Relaxed structures from a DFT study of W on Hf's site in HfZrO4 (P21)

They can include metastable forms and reference structures, such as a clean host or a free molecule. Learned potentials proposed many of the starting structures, and made any amorphous part.

A periodic cell (Hf15O64WZr16, charge -3, net moment 1 μB), relaxed in HSE06:
96
Lattice="-0.0046 0 10.5321 10.0993 0 5.2652 -0.0023 10.1551 5.266" pbc="T T T"
Zr 1.137 2.672 2.418
O 2.843 3.317 3.348
O 0.208 1.338 3.802
O 5.248 1.294 3.864
O 0.181 6.394 3.874
O 0.161 3.881 4.062
O 2.837 0.697 4.47
O 7.894 0.731 4.56
O 2.908 5.74 4.571
Hf 3.856 2.507 5.038
Hf 1.177 0.033 5.404
Hf 6.187 0.014 5.396
Hf 1.193 5.122 5.462
O 2.028 7.874 5.8
O 2.167 3.243 5.927
O 7.228 3.264 5.955
W 1.487 9.882 5.958
O 4.834 1.269 6.462
O 9.98 1.306 6.469
O 4.843 6.322 6.491
O 4.867 3.796 6.705
O 2.157 0.72 7.169
O 7.234 0.739 7.163
O 7.2 5.794 7.195
O 2.125 5.645 7.257
Zr 6.22 2.529 7.732
Zr 1.166 2.571 7.711
Zr 1.185 7.647 7.694
Zr 6.219 7.621 7.751
Zr 3.633 10 7.873
Zr 8.982 0.054 8.014
Zr 3.836 0.02 8.095
Zr 3.857 5.044 8.11
Zr 8.896 5.139 8.088
O 2.874 3.197 8.617
O 7.906 3.292 8.594
O 2.962 8.136 8.575
O 7.94 8.317 8.602
O 0.012 1.436 8.94
O 5.224 1.268 9.092
O 5.248 6.321 9.136
O 0.148 6.411 9.156
O 0.175 3.884 9.332
O 0.158 8.947 9.326
O 5.251 8.868 9.3
O 5.186 3.781 9.382
O 2.853 0.677 9.836
O 7.92 0.771 9.782
O 7.897 5.814 9.836
O 2.865 5.81 9.856
Hf 8.924 2.572 10.348
Hf 8.962 7.674 10.349
Hf 3.753 2.452 10.437
Hf 3.889 7.615 10.369
Hf 6.254 0.008 10.674
Hf 6.214 5.048 10.712
Hf 1.14 5.182 10.704
O 7.247 3.278 11.233
O 2.172 3.47 11.216
O 7.223 8.346 11.221
O 2.18 8.362 11.208
O 9.925 1.296 11.65
O 4.939 1.242 11.685
O 4.852 6.338 11.743
O 9.862 6.346 11.767
O 9.895 3.828 11.943
O 4.861 8.898 11.932
O 9.847 8.883 11.895
O 4.868 3.782 11.998
O 2.381 1.201 12.289
O 7.265 0.729 12.436
O 7.197 5.8 12.471
O 2.134 5.854 12.493
Zr 6.215 2.5 13.019
Zr 6.239 7.647 12.983
Zr 1.164 7.7 13.041
Zr 8.953 0.023 13.339
Zr 3.841 5.09 13.329
Zr 8.906 5.107 13.346
O 2.924 8.306 13.838
O 7.879 3.314 13.886
O 7.921 8.364 13.861
O 5.222 6.371 14.387
O 5.2 3.826 14.608
O 5.262 8.907 14.562
O 0.219 8.951 14.594
O 7.882 5.851 15.106
Hf 8.948 2.515 15.604
Hf 3.888 7.607 15.619
Hf 8.915 7.663 15.62
Hf 6.213 5.058 15.972
O 7.25 8.366 16.517
O 9.868 6.425 17.049
O 9.862 3.888 17.186
O 4.9 8.828 17.163
O 9.924 8.934 17.198

A periodic cell (Hf15O64WZr16, charge -4), relaxed in HSE06:
96
Lattice="-0.0046 0 10.5321 10.0993 0 5.2652 -0.0023 10.1551 5.266" pbc="T T T"
O 2.229 0.991 1.8
Zr 1.159 2.608 2.397
O 2.876 3.269 3.304
O 0.214 1.319 3.847
O 5.214 1.276 3.783
O 0.194 6.365 3.883
O 0.172 3.862 4.083
O 2.855 0.666 4.494
O 7.876 0.748 4.556
O 2.966 5.607 4.642
Hf 3.865 2.515 5.023
Hf 1.188 0.032 5.422
Hf 6.171 0.029 5.42
Hf 1.193 5.113 5.487
O 1.929 7.691 5.747
O 2.159 3.181 5.941
O 7.238 3.29 5.979
O 4.942 1.385 6.353
O 4.862 6.365 6.543
O 9.773 1.398 6.584
O 4.871 3.851 6.708
O 2.148 0.635 7.246
O 7.186 0.692 7.212
O 7.226 5.811 7.21
O 2.118 5.636 7.29
Zr 6.182 2.498 7.719
Zr 1.214 7.634 7.692
Zr 1.204 2.558 7.757
Zr 6.275 7.637 7.779
Zr 3.686 9.995 7.874
Zr 8.979 0.069 7.994
Zr 3.888 5.109 8.111
Zr 8.91 5.1 8.094
O 2.907 3.29 8.602
O 7.916 3.275 8.595
O 2.993 8.13 8.57
O 7.998 8.345 8.624
O 0 1.426 8.966
O 5.142 1.252 9.125
O 0.178 6.404 9.16
O 5.286 6.358 9.177
O 5.257 3.826 9.348
O 0.189 3.866 9.34
O 5.273 8.877 9.325
O 0.206 8.955 9.283
O 7.915 0.77 9.791
O 7.929 5.836 9.847
O 2.657 1.025 9.895
O 2.914 5.804 9.897
Hf 3.859 2.619 10.411
Hf 8.936 2.563 10.353
Hf 3.918 7.652 10.41
Hf 9.019 7.696 10.37
Hf 6.246 0.021 10.693
Hf 6.26 5.1 10.734
Hf 1.164 5.153 10.704
O 7.256 3.296 11.233
O 2.19 3.424 11.226
O 2.155 8.324 11.185
O 7.268 8.352 11.239
O 4.897 1.286 11.677
O 9.936 1.297 11.68
O 4.873 6.374 11.773
O 9.843 6.351 11.795
O 9.978 8.934 11.85
O 4.853 8.945 11.949
O 4.881 3.837 11.983
O 9.924 3.825 11.97
O 7.268 0.751 12.43
O 2.105 5.757 12.501
O 7.205 5.813 12.488
Zr 6.209 2.525 13.026
Zr 1.157 7.63 12.985
Zr 6.211 7.69 12.992
Zr 8.961 0.04 13.327
Zr 3.844 5.127 13.367
Zr 8.911 5.109 13.361
O 3.041 7.925 13.71
Zr 3.597 10.006 13.738
O 7.876 3.324 13.882
O 7.95 8.349 13.852
O 5.273 6.362 14.433
O 0.322 8.921 14.523
O 5.233 3.82 14.601
O 5.276 8.88 14.599
O 7.92 5.837 15.13
Hf 8.931 2.522 15.624
Hf 8.94 7.675 15.6
Hf 3.86 7.597 15.653
Hf 6.215 5.079 15.988
W 1.746 9.719 16.179
O 7.288 8.374 16.52
O 9.888 6.423 17.042
O 9.906 3.907 17.193
O 4.998 8.862 17.226
O 9.914 8.935 17.163

A periodic cell (Hf15O64WZr16, charge +2), relaxed in DD-RSH-CAM:
96
Lattice="-0.0046 0 10.5321 10.0993 0 5.2652 -0.0023 10.1551 5.266" pbc="T T T"
O 2.096 0.631 1.87
Zr 1.2 2.534 2.493
O 2.853 3.282 3.352
O 0.112 1.267 3.792
O 5.206 1.263 3.824
O 0.159 6.39 3.825
O 0.178 3.818 4.07
O 2.8 0.777 4.501
O 7.899 0.774 4.525
O 2.823 5.86 4.517
Hf 3.869 2.525 5.097
Hf 1.178 5.079 5.433
O 2.156 8.527 5.922
O 2.225 3.327 6.009
O 7.256 3.298 6.001
O 10.029 1.198 6.324
O 4.893 1.254 6.432
O 4.894 6.345 6.447
O 4.89 3.796 6.708
O 2.224 5.903 7.134
O 2.22 0.763 7.183
O 7.272 0.771 7.16
O 7.268 5.848 7.162
Zr 1.192 2.542 7.724
Zr 6.23 2.527 7.743
Zr 6.255 7.607 7.733
Zr 1.168 7.615 7.777
Zr 3.861 5.077 8.04
Zr 8.921 5.071 8.056
Zr 3.868 10.13 8.071
O 7.886 3.31 8.634
O 2.852 8.357 8.604
O 7.949 8.379 8.639
O 2.841 3.276 8.651
O 0.213 1.225 9.132
O 5.077 1.262 9.091
O 0.165 6.339 9.09
O 5.213 6.341 9.078
O 0.159 3.794 9.329
O 5.225 3.814 9.341
O 5.217 8.887 9.331
O 0.146 8.875 9.398
O 7.829 0.783 9.8
O 2.838 5.821 9.789
O 7.897 5.85 9.803
O 2.62 0.671 9.9
Hf 3.875 7.581 10.344
Hf 8.905 2.537 10.354
Hf 3.9 2.595 10.384
Hf 8.904 7.598 10.386
W 1.163 0.004 10.717
Hf 1.19 5.03 10.684
Hf 6.247 5.071 10.692
Hf 1.179 10.13 10.718
Hf 6.244 10.15 10.683
O 2.208 3.267 11.272
O 7.252 3.297 11.266
O 2.243 8.388 11.252
O 7.276 8.392 11.277
O 4.818 1.254 11.719
O 9.924 1.265 11.721
O 4.888 6.344 11.714
O 9.935 6.37 11.73
O 4.873 3.8 11.948
O 9.938 3.818 11.957
O 4.907 8.879 11.956
O 9.979 8.932 11.998
O 7.222 0.747 12.444
O 2.208 5.806 12.412
O 7.247 5.829 12.435
Zr 6.229 2.533 13.005
Zr 1.239 7.556 12.982
Zr 6.239 7.592 13.007
Zr 3.877 10.094 13.248
Zr 8.894 0.006 13.319
Zr 3.871 5.074 13.329
Zr 8.911 5.072 13.32
Zr 8.862 10.113 13.377
O 7.901 3.278 13.891
O 2.878 8.342 13.866
O 7.903 8.351 13.909
O 5.199 6.353 14.369
O 5.21 3.809 14.603
O 5.211 8.884 14.608
O 0.222 8.977 14.775
O 7.887 5.828 15.067
Hf 8.89 2.545 15.607
Hf 3.87 7.601 15.621
Hf 8.909 7.572 15.664
Hf 6.231 5.061 15.97
Hf 6.201 10.136 15.978
O 7.268 8.397 16.54
O 9.948 6.305 16.974
O 9.924 3.744 17.239
O 4.868 8.867 17.23
O 9.978 8.863 17.312

A periodic cell (Hf15O64WZr16, charge +1, net moment 1 μB), relaxed in DD-RSH-CAM:
96
Lattice="-0.0046 0 10.5321 10.0993 0 5.2652 -0.0023 10.1551 5.266" pbc="T T T"
O 2.157 0.694 1.841
Zr 1.195 2.534 2.481
O 2.857 3.28 3.355
O 0.138 1.263 3.81
O 5.214 1.262 3.828
O 0.156 6.354 3.822
O 0.175 3.805 4.08
O 2.815 0.772 4.499
O 7.904 0.761 4.538
O 2.828 5.853 4.528
Hf 3.871 2.527 5.098
Hf 1.18 5.072 5.435
O 2.144 8.501 5.92
O 2.225 3.318 6.006
O 7.265 3.299 6
O 10.027 1.227 6.382
O 4.889 1.263 6.443
O 4.89 6.347 6.442
O 4.893 3.804 6.709
O 2.219 5.894 7.142
O 2.213 0.759 7.155
O 7.269 0.768 7.163
O 7.257 5.836 7.168
Zr 1.196 2.529 7.74
Zr 6.231 2.531 7.743
Zr 6.248 7.605 7.732
Zr 1.162 7.615 7.753
Zr 3.861 5.077 8.05
Zr 8.912 5.067 8.062
Zr 3.873 10.141 8.061
O 2.844 3.295 8.638
O 7.893 3.295 8.636
O 2.846 8.366 8.594
O 7.936 8.369 8.626
O 0.22 1.222 9.147
O 5.141 1.26 9.094
O 0.16 6.341 9.084
O 5.208 6.342 9.081
O 0.162 3.794 9.346
O 5.215 3.804 9.348
O 5.214 8.887 9.333
O 0.158 8.877 9.358
O 2.708 0.746 9.831
O 7.864 0.766 9.8
O 2.83 5.839 9.792
O 7.891 5.845 9.806
Hf 3.87 2.545 10.375
Hf 8.914 2.527 10.364
Hf 3.867 7.596 10.35
Hf 8.925 7.613 10.367
Hf 1.187 5.05 10.696
Hf 6.238 5.064 10.694
Hf 1.179 10.138 10.704
Hf 6.239 10.144 10.694
O 2.222 8.384 11.248
O 2.214 3.295 11.271
O 7.262 3.296 11.268
O 7.266 8.38 11.26
O 4.86 1.258 11.722
O 9.929 1.265 11.732
O 4.883 6.346 11.709
O 9.933 6.359 11.721
O 4.883 3.798 11.963
O 9.947 3.81 11.972
O 4.895 8.888 11.964
O 9.949 8.915 11.951
O 7.245 0.737 12.447
O 2.2 5.818 12.428
O 7.241 5.822 12.44
Zr 6.239 2.526 13.004
Zr 1.206 7.592 13.003
Zr 6.235 7.604 12.997
Zr 3.864 5.071 13.323
Zr 8.907 5.065 13.323
Zr 3.853 10.124 13.301
Zr 8.89 10.128 13.343
O 7.909 3.272 13.896
O 2.88 8.343 13.867
O 7.906 8.36 13.892
O 5.198 6.353 14.36
O 5.214 3.808 14.609
O 5.215 8.882 14.614
O 0.239 8.907 14.674
O 7.886 5.831 15.068
Hf 8.909 2.525 15.626
Hf 3.867 7.602 15.616
Hf 8.912 7.587 15.644
Hf 6.231 5.062 15.968
W 1.182 10.147 15.998
Hf 6.223 10.137 15.975
O 7.259 8.377 16.526
O 9.937 6.325 16.976
O 9.928 3.768 17.245
O 4.87 8.87 17.228
O 9.953 8.873 17.263
Zr 8.921 10.148 18.61

A periodic cell (Hf15O64WZr16, net moment 2 μB), relaxed in DD-RSH-CAM:
96
Lattice="-0.0046 0 10.5321 10.0993 0 5.2652 -0.0023 10.1551 5.266" pbc="T T T"
O 2.199 0.765 1.869
Zr 1.198 2.525 2.461
O 2.848 3.292 3.366
O 0.155 1.27 3.828
O 5.204 1.264 3.823
O 0.155 6.35 3.824
O 0.163 3.808 4.086
O 2.825 0.765 4.521
O 7.888 0.76 4.54
O 2.833 5.846 4.542
Hf 3.864 2.525 5.097
Hf 1.182 5.062 5.434
O 2.216 3.306 6.004
O 7.263 3.295 5.998
O 2.205 8.463 5.985
O 4.877 1.268 6.448
O 4.885 6.346 6.448
O 9.946 1.233 6.453
O 4.89 3.807 6.712
O 2.191 0.75 7.16
O 7.243 0.747 7.171
O 7.249 5.825 7.174
O 2.209 5.864 7.157
Zr 1.184 2.526 7.75
Zr 6.228 2.525 7.74
Zr 1.18 7.615 7.736
Zr 6.241 7.607 7.733
Zr 3.856 10.148 8.05
Zr 3.858 5.072 8.063
Zr 8.912 5.065 8.065
O 2.841 3.292 8.631
O 7.895 3.285 8.631
O 2.846 8.368 8.616
O 7.916 8.366 8.623
O 0.179 1.256 9.136
O 5.185 1.258 9.093
O 5.206 6.342 9.087
O 0.157 6.35 9.083
O 0.165 8.886 9.331
O 5.213 8.882 9.34
O 0.164 3.806 9.352
O 5.203 3.795 9.355
O 2.792 0.731 9.802
O 7.882 0.76 9.8
O 2.83 5.844 9.8
O 7.886 5.836 9.807
Hf 3.843 2.502 10.367
Hf 8.917 2.526 10.366
Hf 3.864 7.605 10.361
Hf 8.923 7.611 10.354
Hf 1.182 5.067 10.702
Hf 6.227 5.057 10.699
Hf 1.173 10.148 10.697
Hf 6.223 10.142 10.699
O 2.218 3.321 11.266
O 7.263 3.297 11.264
O 2.207 8.384 11.252
O 7.257 8.372 11.252
O 4.881 1.262 11.715
O 9.925 1.269 11.733
O 4.878 6.342 11.712
O 9.932 6.349 11.714
O 9.935 8.891 11.93
O 4.889 3.799 11.978
O 9.943 3.808 11.977
O 4.885 8.883 11.968
O 7.247 0.738 12.44
O 2.195 5.83 12.437
O 7.241 5.82 12.44
Zr 6.236 2.522 13.004
Zr 1.183 7.609 12.998
Zr 6.229 7.607 12.996
Zr 3.855 5.067 13.326
Zr 8.908 5.066 13.33
Zr 3.836 10.138 13.34
Zr 8.905 10.15 13.329
O 7.903 3.277 13.896
O 2.865 8.337 13.878
O 7.905 8.361 13.881
O 5.201 6.344 14.357
O 5.213 3.804 14.617
O 0.202 8.899 14.609
O 5.216 8.876 14.616
O 7.886 5.834 15.072
Hf 8.919 2.519 15.635
Hf 3.863 7.607 15.628
Hf 8.915 7.603 15.628
Hf 6.228 5.063 15.968
W 1.156 10.119 16.006
Hf 6.229 10.139 15.968
O 7.256 8.369 16.519
O 9.926 6.34 16.979
O 9.934 3.788 17.239
O 4.885 8.88 17.237
O 9.933 8.885 17.231
Zr 8.919 10.151 18.608

A periodic cell (Hf15O64WZr16, charge -1, net moment 3 μB), relaxed in DD-RSH-CAM:
96
Lattice="-0.0046 0 10.5321 10.0993 0 5.2652 -0.0023 10.1551 5.266" pbc="T T T"
O 2.245 0.789 1.955
Zr 1.178 2.537 2.447
Zr 3.89 0.002 2.809
O 2.853 3.27 3.356
O 0.163 1.281 3.812
O 5.217 1.272 3.838
O 0.166 6.364 3.845
O 0.168 3.822 4.08
O 7.855 0.76 4.549
O 2.861 0.751 4.567
O 2.865 5.785 4.552
Hf 3.861 2.53 5.107
Hf 1.188 5.07 5.448
O 2.202 3.291 5.979
O 7.257 3.285 5.996
O 2.201 8.159 5.966
O 4.873 1.275 6.466
O 9.919 1.285 6.457
O 4.894 6.327 6.456
O 4.89 3.802 6.72
O 2.175 0.738 7.188
O 7.236 0.743 7.184
O 2.178 5.762 7.214
O 7.247 5.822 7.181
Zr 1.165 2.535 7.735
Zr 6.231 2.523 7.745
Zr 6.239 7.603 7.742
Zr 1.197 7.58 7.752
Zr 8.925 0.012 8.055
Zr 3.862 5.048 8.085
Zr 8.915 5.084 8.075
O 2.85 3.266 8.63
O 7.899 3.294 8.624
O 7.907 8.343 8.635
O 2.852 8.376 8.625
O 5.202 1.261 9.105
O 5.207 6.342 9.098
O 0.151 6.364 9.114
O 0.166 8.902 9.343
O 5.223 8.882 9.35
O 0.167 3.845 9.358
O 5.201 3.794 9.368
O 2.829 0.726 9.845
O 7.883 0.769 9.796
O 7.891 5.836 9.816
O 2.83 5.853 9.816
Hf 3.823 2.483 10.374
Hf 8.921 2.536 10.36
Hf 3.864 7.61 10.375
Hf 8.934 7.63 10.368
Hf 1.171 5.092 10.717
Hf 6.229 5.061 10.704
Hf 1.189 10.148 10.692
Hf 6.218 10.149 10.718
O 2.217 3.343 11.269
O 7.261 3.3 11.259
O 2.201 8.371 11.261
O 7.248 8.374 11.26
O 4.893 1.263 11.729
O 9.941 1.264 11.654
O 4.874 6.342 11.717
O 9.924 6.332 11.731
O 4.898 3.802 11.989
O 9.92 3.805 11.971
O 9.902 8.84 11.982
O 4.873 8.885 11.979
O 7.249 0.759 12.435
O 7.24 5.83 12.443
O 2.181 5.837 12.462
Zr 6.242 2.535 13.009
Zr 1.177 7.64 13.031
Zr 6.235 7.62 12.999
Zr 8.914 0.001 13.333
Zr 3.845 5.055 13.328
Zr 8.908 5.08 13.337
Zr 3.82 10.147 13.375
O 7.867 3.338 13.908
O 2.88 8.326 13.884
O 7.9 8.372 13.895
O 10.09 1.4 14.205
O 5.212 6.334 14.35
O 5.205 3.803 14.625
O 0.18 8.928 14.64
O 5.235 8.878 14.614
O 7.884 5.859 15.084
Hf 8.936 2.505 15.621
Hf 3.903 7.567 15.615
Hf 8.914 7.626 15.634
Hf 6.246 5.042 15.968
Hf 6.23 10.151 15.966
W 1.247 9.978 16.2
O 7.256 8.386 16.537
O 9.916 6.365 17.002
O 9.929 3.827 17.236
O 4.875 8.876 17.236
O 9.936 8.895 17.241

A periodic cell (Hf15O64WZr16, charge -2, net moment 2 μB), relaxed in DD-RSH-CAM:
96
Lattice="-0.0046 0 10.5321 10.0993 0 5.2652 -0.0023 10.1551 5.266" pbc="T T T"
O 2.38 1.054 1.843
Zr 1.17 2.613 2.437
O 2.845 3.3 3.37
O 0.186 1.314 3.798
O 5.186 1.257 3.819
O 0.167 6.379 3.853
O 0.162 3.853 4.082
O 2.837 0.721 4.535
O 2.891 5.75 4.549
O 7.85 0.77 4.552
Hf 3.861 2.517 5.091
Hf 1.176 -0.001 5.435
Hf 1.202 5.091 5.464
O 2.151 8.014 5.849
W 1.304 9.912 5.872
O 2.193 3.267 5.969
O 7.253 3.277 5.996
O 4.869 1.266 6.452
O 9.968 1.289 6.455
O 4.895 6.315 6.46
O 4.888 3.789 6.734
O 2.17 0.731 7.198
O 7.245 0.743 7.178
O 2.188 5.718 7.223
O 7.238 5.82 7.188
Zr 1.162 2.547 7.729
Zr 6.221 7.606 7.747
Zr 1.214 7.672 7.686
Zr 6.228 2.509 7.753
Zr 8.957 0.023 8.049
Zr 3.794 10.103 8.045
Zr 3.857 5.027 8.107
Zr 8.907 5.105 8.085
O 2.852 3.214 8.641
O 7.893 3.299 8.621
O 2.927 8.295 8.631
O 7.909 8.338 8.63
O 5.194 1.247 9.094
O 5.221 6.322 9.107
O 0.146 6.407 9.13
O 5.239 8.873 9.34
O 5.182 3.77 9.401
O 0.171 3.873 9.353
O 0.139 8.94 9.359
O 7.891 0.783 9.789
O 2.843 5.839 9.832
O 7.887 5.818 9.821
O 2.847 0.646 9.893
Hf 3.778 2.437 10.426
Hf 8.927 2.553 10.357
Hf 3.876 7.602 10.384
Hf 8.932 7.635 10.361
Hf 6.226 5.037 10.713
Hf 1.156 5.145 10.707
Hf 6.208 10.143 10.706
O 2.19 8.367 11.246
O 7.214 8.354 11.242
O 7.268 3.289 11.263
O 2.208 3.427 11.254
O 9.941 1.279 11.647
O 4.949 1.251 11.706
O 4.875 6.323 11.721
O 9.921 6.337 11.737
O 9.784 8.836 11.93
O 4.899 3.776 12.018
O 9.92 3.816 11.969
O 4.866 8.884 11.974
O 7.271 0.745 12.438
O 7.244 5.828 12.449
O 2.169 5.857 12.474
Zr 6.245 2.509 13.024
Zr 6.242 7.62 12.993
Zr 1.175 7.661 13.051
Zr 3.843 5.055 13.321
Zr 8.926 5.107 13.342
Zr 8.929 0.003 13.352
Zr 3.813 10.139 13.385
O 7.871 3.348 13.911
O 2.909 8.304 13.856
O 7.891 8.378 13.898
O 10.076 1.43 14.198
O 5.223 6.324 14.349
O 5.205 3.791 14.639
O 5.248 8.871 14.603
O 0.186 8.947 14.668
O 7.882 5.862 15.093
Hf 8.941 2.517 15.614
Hf 3.918 7.545 15.598
Hf 8.911 7.634 15.63
Hf 6.246 5.032 15.975
Hf 6.245 10.147 15.956
O 7.247 8.379 16.542
O 9.901 6.394 17.025
O 9.903 3.853 17.22
O 4.846 8.857 17.212
O 9.937 8.911 17.253

A periodic cell (Hf15O64WZr16, charge -3, net moment 1 μB), relaxed in DD-RSH-CAM:
96
Lattice="-0.0046 0 10.5321 10.0993 0 5.2652 -0.0023 10.1551 5.266" pbc="T T T"
Zr 1.141 2.656 2.426
O 2.823 3.332 3.359
O 0.184 1.331 3.782
O 5.231 1.287 3.843
O 0.167 6.383 3.853
O 0.142 3.872 4.084
O 2.813 0.717 4.452
O 7.875 0.749 4.545
O 2.892 5.757 4.553
Hf 3.852 2.492 5.036
Hf 1.18 0.016 5.403
Hf 1.203 5.107 5.463
O 2.04 7.889 5.813
O 2.186 3.259 5.943
W 1.485 9.889 5.947
O 7.25 3.282 5.972
O 4.852 1.264 6.44
O 9.988 1.307 6.462
O 4.864 6.316 6.469
O 4.888 3.79 6.735
O 2.178 0.742 7.155
O 7.25 0.759 7.152
O 2.148 5.665 7.244
O 7.221 5.819 7.184
Zr 6.226 2.517 7.736
Zr 1.17 2.555 7.711
Zr 1.194 7.633 7.697
Zr 6.218 7.611 7.755
Zr 3.636 9.995 7.879
Zr 8.97 0.043 8.009
Zr 3.833 0.004 8.088
Zr 3.852 5.03 8.11
Zr 8.89 5.128 8.088
O 2.851 3.217 8.632
O 7.884 3.315 8.611
O 2.943 8.159 8.594
O 7.913 8.342 8.617
O 5.209 1.26 9.066
O 5.231 6.31 9.114
O 0.132 6.401 9.137
O 0.141 8.942 9.338
O 5.239 8.854 9.321
O 5.168 3.775 9.407
O 0.155 3.88 9.356
O 2.849 0.691 9.819
O 7.9 0.789 9.768
O 2.851 5.821 9.845
O 7.882 5.833 9.822
Hf 3.746 2.441 10.441
Hf 8.918 2.559 10.352
Hf 3.883 7.602 10.37
Hf 8.959 7.664 10.351
Hf 6.219 5.038 10.712
Hf 1.145 5.168 10.703
Hf 6.189 10.153 10.658
O 2.191 3.48 11.24
O 2.195 8.382 11.222
O 7.241 8.366 11.237
O 7.267 3.299 11.25
O 9.945 1.29 11.628
O 4.959 1.246 11.662
O 4.87 6.331 11.724
O 9.882 6.336 11.747
O 4.877 8.888 11.949
O 9.863 8.871 11.912
O 4.891 3.78 12.027
O 9.914 3.818 11.965
O 2.403 1.211 12.271
O 7.282 0.75 12.421
O 7.221 5.825 12.459
O 2.157 5.88 12.478
Zr 6.22 2.489 13.024
Zr 6.243 7.635 12.985
Zr 1.167 7.688 13.044
Zr 8.944 0.009 13.337
Zr 3.837 5.079 13.325
Zr 8.905 5.096 13.342
O 2.909 8.323 13.848
O 7.859 3.336 13.898
O 7.901 8.389 13.875
O 10.084 1.438 14.179
O 5.207 6.364 14.362
O 5.18 3.823 14.637
O 0.192 8.932 14.592
O 5.246 8.9 14.579
O 7.865 5.868 15.09
Hf 8.941 2.502 15.603
Hf 3.887 7.592 15.617
Hf 8.909 7.647 15.619
Hf 6.255 10.15 15.937
Hf 6.22 5.046 15.974
O 7.265 8.383 16.53
O 9.886 6.417 17.029
O 9.883 3.882 17.215
O 4.906 8.823 17.182
O 9.937 8.928 17.215

A periodic cell (Hf15O64WZr16, charge -4), relaxed in DD-RSH-CAM:
96
Lattice="-0.0046 0 10.5321 10.0993 0 5.2652 -0.0023 10.1551 5.266" pbc="T T T"
O 2.266 1.022 1.797
Zr 1.162 2.598 2.406
O 2.857 3.287 3.322
O 0.199 1.311 3.825
O 5.197 1.27 3.757
O 0.181 6.352 3.864
O 0.151 3.852 4.107
O 2.839 0.684 4.486
O 7.857 0.766 4.541
O 2.946 5.625 4.623
Hf 3.86 2.499 5.021
Hf 1.191 0.014 5.423
Hf 6.181 0.013 5.42
Hf 1.198 5.091 5.491
O 1.94 7.713 5.76
O 2.178 3.196 5.957
O 7.258 3.309 5.993
O 4.973 1.392 6.327
O 4.878 6.358 6.521
O 9.796 1.388 6.567
O 4.894 3.849 6.735
O 2.163 0.654 7.239
O 7.209 0.716 7.198
O 7.247 5.833 7.196
O 2.142 5.658 7.276
Zr 6.19 2.488 7.722
Zr 1.217 7.627 7.691
Zr 1.211 2.539 7.76
Zr 6.273 7.625 7.78
Zr 3.686 9.993 7.878
Zr 8.98 0.056 7.987
Zr 3.887 5.096 8.11
Zr 8.905 5.086 8.095
O 2.886 3.311 8.617
O 7.898 3.295 8.609
O 2.974 8.158 8.585
O 7.971 8.365 8.638
O 5.132 1.248 9.102
O 0.161 6.395 9.136
O 5.269 6.352 9.155
O 0.189 8.947 9.3
O 5.257 8.868 9.344
O 5.238 3.82 9.372
O 0.171 3.859 9.364
O 7.899 0.786 9.775
O 7.91 5.857 9.832
O 2.645 1.03 9.876
O 2.896 5.823 9.881
Hf 8.93 2.546 10.357
Hf 3.853 2.604 10.414
Hf 3.91 7.64 10.412
Hf 9.019 7.684 10.368
Hf 6.253 0.006 10.689
Hf 1.169 5.141 10.702
Hf 6.263 5.091 10.733
O 7.276 3.319 11.246
O 2.207 3.438 11.243
O 2.167 8.341 11.2
O 7.283 8.369 11.252
O 4.924 1.286 11.655
O 9.954 1.287 11.661
O 9.861 6.333 11.774
O 4.886 6.366 11.756
O 9.976 8.914 11.867
O 4.897 3.827 12.005
O 9.943 3.811 11.998
O 4.87 8.938 11.967
O 7.287 0.772 12.415
O 2.126 5.78 12.485
O 7.224 5.833 12.475
Zr 6.217 2.513 13.026
Zr 1.153 7.617 12.989
Zr 6.215 7.679 12.993
Zr 8.954 0.024 13.322
Zr 3.838 5.109 13.363
Zr 8.909 5.096 13.355
O 3.018 7.953 13.72
Zr 3.595 10.005 13.743
O 7.856 3.345 13.894
O 7.928 8.373 13.864
O 10.074 1.428 14.207
O 5.255 6.35 14.407
O 0.301 8.907 14.53
O 5.216 3.811 14.622
O 5.263 8.87 14.613
O 7.903 5.855 15.113
Hf 8.924 2.51 15.625
Hf 3.854 7.58 15.644
Hf 8.934 7.661 15.597
Hf 6.22 5.067 15.985
W 1.748 9.731 16.204
O 7.302 8.391 16.532
O 9.905 6.417 17.019
O 9.927 3.903 17.221
O 5.004 8.861 17.246
O 9.924 8.926 17.18
